Relaxed structures: P-31c Ti3O(0001) on Fm-3m LaP(100)

5 cells of Ti3O(0001) on 6 of LaP(100), with [1-100] along [011]; the film is strained by +0.1% and −3.6% in the plane and +1.2% along its normal. The learned potential PET-MAD placed the film on the substrate, for up to three pairs of terminations. DFT then relaxed up to 6 Å on each side of the interface, with the rest of the substrate held and the rest of the film rigid, and the same atoms of each slab alone.

The strained slab of P-31c Ti3O(0001) alone (30 O and 90 Ti atoms), relaxed in r2SCAN+rVV10:
120
Lattice="-8.5556 0 0 -4.2778 -12.8334 0 0 0 25.92" pbc="T T F"
O -12.141 -11.985 6.585
O -9.266 -11.971 6.575
O -7.864 -9.418 6.585
O -4.989 -9.404 6.575
O -3.586 -6.851 6.585
O -9.266 -6.838 6.575
O -7.864 -4.285 6.585
O -4.989 -4.271 6.575
O -3.586 -1.718 6.585
O -0.711 -1.704 6.575
Ti -4.949 -11.055 7.533
Ti -9.227 -8.489 7.533
Ti -4.949 -5.922 7.533
Ti -9.227 -3.356 7.533
Ti -4.95 -0.789 7.533
Ti -10.706 -11.195 7.567
Ti -7.902 -11.064 7.554
Ti -6.428 -8.628 7.567
Ti -3.624 -8.497 7.554
Ti -2.151 -6.062 7.567
Ti -7.902 -5.93 7.554
Ti -6.428 -3.495 7.567
Ti -3.625 -3.364 7.554
Ti -2.151 -0.928 7.567
Ti -7.902 -0.797 7.554
Ti -10.706 -12.777 9.825
Ti -7.856 -12.781 9.809
Ti -5.004 -12.729 9.785
Ti -9.282 -10.163 9.786
Ti -6.428 -10.21 9.825
Ti -3.578 -10.214 9.809
Ti -10.706 -7.644 9.825
Ti -7.856 -7.647 9.809
Ti -5.004 -7.596 9.785
Ti -6.428 -5.077 9.825
Ti -3.578 -5.081 9.809
Ti -9.282 -5.029 9.786
Ti -7.856 -2.514 9.809
Ti -5.004 -2.463 9.786
Ti -2.15 -2.51 9.825
O -12.13 -11.919 11.083
O -6.437 -11.918 11.085
O -10.715 -9.352 11.085
O -7.852 -9.352 11.083
O -6.437 -6.785 11.085
O -3.574 -6.785 11.083
O -7.852 -4.219 11.083
O -2.159 -4.218 11.085
O -6.437 -1.652 11.085
O -3.574 -1.652 11.083
Ti -10.715 -11.057 12.342
Ti -6.438 -8.49 12.342
Ti -2.16 -5.924 12.342
Ti -6.438 -3.357 12.342
Ti -2.16 -0.79 12.342
Ti -7.849 -11.059 12.35
Ti -5.004 -11.109 12.369
Ti -9.282 -8.542 12.369
Ti -3.571 -8.493 12.35
Ti -5.004 -5.976 12.369
Ti -7.849 -5.926 12.35
Ti -9.282 -3.409 12.369
Ti -3.571 -3.36 12.35
Ti -7.849 -0.793 12.35
Ti -5.004 -0.842 12.369
Ti -10.708 -12.668 14.558
Ti -7.859 -12.721 14.579
Ti -4.995 -12.726 14.584
Ti -9.272 -10.159 14.584
Ti -3.581 -10.154 14.579
Ti -6.43 -10.101 14.558
Ti -7.859 -7.588 14.579
Ti -4.995 -7.592 14.584
Ti -10.708 -7.534 14.558
Ti -9.272 -5.026 14.584
Ti -6.43 -4.967 14.558
Ti -3.581 -5.021 14.579
Ti -7.859 -2.454 14.579
Ti -4.995 -2.459 14.584
Ti -2.152 -2.401 14.558
O -12.135 -11.856 15.853
O -9.275 -11.854 15.852
O -7.857 -9.29 15.853
O -4.997 -9.288 15.852
O -9.275 -6.721 15.852
O -3.579 -6.723 15.853
O -7.857 -4.156 15.853
O -4.997 -4.154 15.852
O -3.579 -1.59 15.853
O -0.72 -1.588 15.852
Ti -10.707 -11.039 17.115
Ti -7.859 -10.988 17.099
Ti -4.997 -10.985 17.086
Ti -6.429 -8.473 17.115
Ti -9.275 -8.418 17.086
Ti -3.581 -8.421 17.099
Ti -7.859 -5.855 17.099
Ti -4.997 -5.852 17.086
Ti -2.151 -5.906 17.115
Ti -9.275 -3.285 17.086
Ti -6.429 -3.339 17.115
Ti -3.581 -3.288 17.099
Ti -2.151 -0.773 17.115
Ti -7.859 -0.721 17.099
Ti -4.997 -0.718 17.086
Ti -10.698 -12.663 19.336
Ti -7.861 -12.656 19.307
Ti -5.009 -12.639 19.296
Ti -9.286 -10.073 19.296
Ti -6.42 -10.096 19.336
Ti -3.583 -10.089 19.307
Ti -10.698 -7.53 19.336
Ti -7.861 -7.523 19.307
Ti -5.009 -7.506 19.296
Ti -6.42 -4.963 19.336
Ti -3.583 -4.956 19.307
Ti -9.286 -4.939 19.296
Ti -7.861 -2.389 19.307
Ti -5.009 -2.373 19.296
Ti -2.143 -2.396 19.336
